Relaxed point defects in ScGa7N8 (Cm)

Each is one defect in a periodic cell, named by the atoms that it adds and removes. Nearby atoms may have rearranged, and its site needn't be the most stable one. Unless it was free, the lattice is the bulk crystal's, which may come from another functional.

One interstitial Ca atom (CaGa28N32Sc4, charge +2), loosely relaxed in r2SCAN:
65
Lattice="-5.2125 6.4452 5.5856 5.2125 6.4452 -5.5856 -5.2211 6.4452 -5.5887" pbc="T T T"
Ga -0.189 11.488 -8.24
Ga -2.645 9.667 -7.451
N -0.681 9.667 -7.547
Ga -2.625 16.112 -7.516
Ga -2.646 12.925 -7.445
N -0.68 13.028 -7.367
N -3.214 16.111 -5.65
N 2.013 6.438 -5.573
Sc 5.185 6.447 -5.588
N -3.183 6.472 -5.597
N -3.208 9.667 -5.575
Sc -0.014 9.667 -5.592
N 2.055 9.667 -5.553
N -3.184 12.862 -5.597
Ga 0.043 6.426 -5.539
Ga -5.183 9.667 -5.542
N -0.657 7.973 -4.652
N -0.656 11.361 -4.651
Ga -2.494 14.374 -4.686
N -5.869 8.12 -4.609
Ga -2.597 8.053 -4.644
Ga 2.627 8.062 -4.628
N -5.87 11.213 -4.609
Ga -2.597 11.28 -4.645
N -5.869 14.579 -4.593
N -5.871 17.645 -4.594
Ca -4.258 16.116 -3.735
Ga -0.004 8.018 -2.854
Ga -0.003 11.317 -2.854
N 1.984 4.848 -2.776
Ga 0.02 4.85 -2.763
N 1.942 8.05 -2.802
Ga -5.22 8.111 -2.807
N -3.271 8.062 -2.805
Ga -5.221 11.222 -2.807
N -3.272 11.273 -2.806
N -3.246 4.88 -2.743
Ga -5.394 14.29 -2.658
N -3.249 14.452 -2.746
N -0.682 9.667 -2.033
Ga -2.607 6.49 -1.862
N -0.672 6.461 -1.945
N -5.903 9.667 -1.936
Ga -2.638 9.668 -1.924
Ga -2.606 12.843 -1.862
Ga -7.857 12.856 -1.86
N -0.672 12.874 -1.945
N -0.556 3.222 -1.83
N -5.892 12.752 -1.782
Ga -2.469 3.222 -1.736
Ga -0.214 9.665 -0.249
Sc -0.028 6.441 -0.002
Ga -5.17 6.463 0.047
N -3.199 6.452 0.013
Sc -5.194 9.666 -0.018
N -3.113 9.667 -0.03
Ga -7.705 11.405 0.898
Ga -2.586 4.827 0.958
N -5.815 8.004 1.002
Ga -2.607 8.069 0.956
N -5.814 11.33 1.001
Ga -2.608 11.265 0.956
N -3.27 4.839 2.784
Ga -5.193 8.039 2.822
N -3.229 8.042 2.81

One interstitial Ca atom (CaGa28N32Sc4), loosely relaxed in r2SCAN:
65
Lattice="-5.2125 6.4452 5.5856 5.2125 6.4452 -5.5856 -5.2211 6.4452 -5.5887" pbc="T T T"
Ga 0.034 11.25 -8.362
N -0.619 9.654 -7.499
N -0.58 12.885 -7.451
Ga -2.702 16.099 -7.533
Ga -2.535 12.91 -7.444
Ga -2.52 9.655 -7.344
N 1.987 6.447 -5.576
Ga -5.185 9.653 -5.58
Sc 0.032 9.655 -5.566
N 2.08 9.653 -5.589
Sc -5.148 12.899 -5.579
N -3.099 12.896 -5.589
Ga -5.168 16.099 -5.59
N -3.174 16.101 -5.603
N -3.196 9.655 -5.536
N -5.858 8.079 -4.676
Ga 2.638 8.056 -4.651
N -5.859 11.228 -4.677
Ga -2.569 8.019 -4.637
N -0.635 7.961 -4.623
Ga -2.568 11.291 -4.636
N -0.635 11.349 -4.624
Ga -2.563 14.49 -4.632
N -5.802 14.56 -4.602
N -5.805 17.638 -4.603
Ga -5.217 8.032 -2.866
Ga -5.217 11.273 -2.868
N -3.219 4.812 -2.785
N 1.947 8.015 -2.813
N -3.272 8.063 -2.817
Ga 0.002 8.072 -2.814
N -3.272 11.243 -2.817
Ga 0.003 11.234 -2.815
Ga -5.177 14.502 -2.774
N -3.217 14.497 -2.785
N 1.983 4.868 -2.749
Ga -0.154 5.077 -2.639
N -6.012 9.653 -2.199
Ga -2.556 3.21 -1.853
N -0.585 3.208 -1.858
Ga -2.701 6.469 -1.869
Ga -2.568 9.653 -1.905
N -0.602 9.653 -1.861
Ga -7.748 12.844 -1.862
Ga -2.702 12.839 -1.87
N -5.792 12.866 -1.866
N -0.772 6.615 -1.848
N -0.772 12.691 -1.849
Sc -5.386 9.655 -0.359
N -3.17 9.654 -0.062
N -3.225 6.416 0.01
Ga -5.197 6.463 0.02
Ga -5.197 12.847 0.019
Sc -10.36 12.853 0.006
N -8.31 12.859 -0.006
Ga -2.575 4.806 0.932
Ga -2.479 7.975 0.886
Ga -2.483 11.335 0.889
N -5.819 8.027 1.009
Ga -7.776 11.266 0.954
N -5.819 11.284 1.009
Ca -4.312 9.653 1.839
N -3.265 4.847 2.771
N -3.226 7.996 2.835
Ga -5.373 7.786 2.947

One interstitial Ca atom (CaGa28N32Sc4, charge +1, atomic moments summing to 0.7 μB), loosely relaxed in r2SCAN:
65
Lattice="-5.2125 6.4452 5.5856 5.2125 6.4452 -5.5856 -5.2211 6.4452 -5.5887" pbc="T T T"
Ga -0.003 11.306 -8.392
Ga -2.706 9.701 -7.455
Ga -2.571 12.89 -7.485
Ga -2.706 16.078 -7.455
N -0.773 9.833 -7.436
N -0.605 12.89 -7.44
Sc -5.194 6.445 -5.561
Ga 0.024 6.445 -5.577
Ga -5.206 9.687 -5.562
N -3.233 9.651 -5.578
Sc 0.059 9.695 -5.571
N 2.112 9.682 -5.587
N -3.184 12.89 -5.642
Ga -5.206 16.093 -5.562
N -3.233 16.13 -5.578
N 2.013 6.445 -5.533
Ga -2.583 8.041 -4.651
N -0.645 8.016 -4.673
Ga -2.491 11.203 -4.7
Ga -2.491 14.577 -4.7
N -5.857 8.137 -4.613
Ga 2.643 8.079 -4.628
N -5.829 11.257 -4.577
N -0.595 11.355 -4.591
N -5.829 14.523 -4.577
N -5.857 17.643 -4.613
Ca -4.309 12.89 -3.745
Ga 0 4.827 -2.868
Ga 0 8.062 -2.868
N -3.268 4.806 -2.81
N 1.946 4.855 -2.805
Ga -5.215 8.029 -2.807
N 1.946 8.034 -2.805
N -3.268 8.084 -2.81
N -3.237 11.229 -2.75
Ga 0.032 11.293 -2.767
Ga -5.374 11.028 -2.651
N -3.237 14.551 -2.75
Ga -5.374 14.752 -2.651
N -0.783 6.445 -2.178
N -0.577 3.238 -1.861
Ga -2.533 3.256 -1.854
Ga -2.696 6.445 -1.948
N -5.985 9.502 -1.851
Ga -2.533 9.633 -1.855
N -0.577 9.651 -1.861
Ga -7.781 12.89 -1.852
N -5.806 12.89 -1.865
N -0.626 12.89 -1.908
Ga -2.522 12.89 -1.748
Sc -0.197 6.445 -0.327
Ga -5.165 6.445 0.005
N -3.163 6.445 -0.017
Sc -5.154 9.639 0.014
N -3.1 9.653 -0.001
N -8.353 12.89 -0.004
Ga -7.796 11.294 0.935
N -5.857 11.318 0.912
Ga -2.57 4.83 0.959
N -5.808 7.979 0.994
Ga -2.57 8.06 0.959
Ga -2.57 11.256 0.957
N -3.219 4.842 2.806
Ga -5.181 8.041 2.818
N -3.219 8.047 2.806
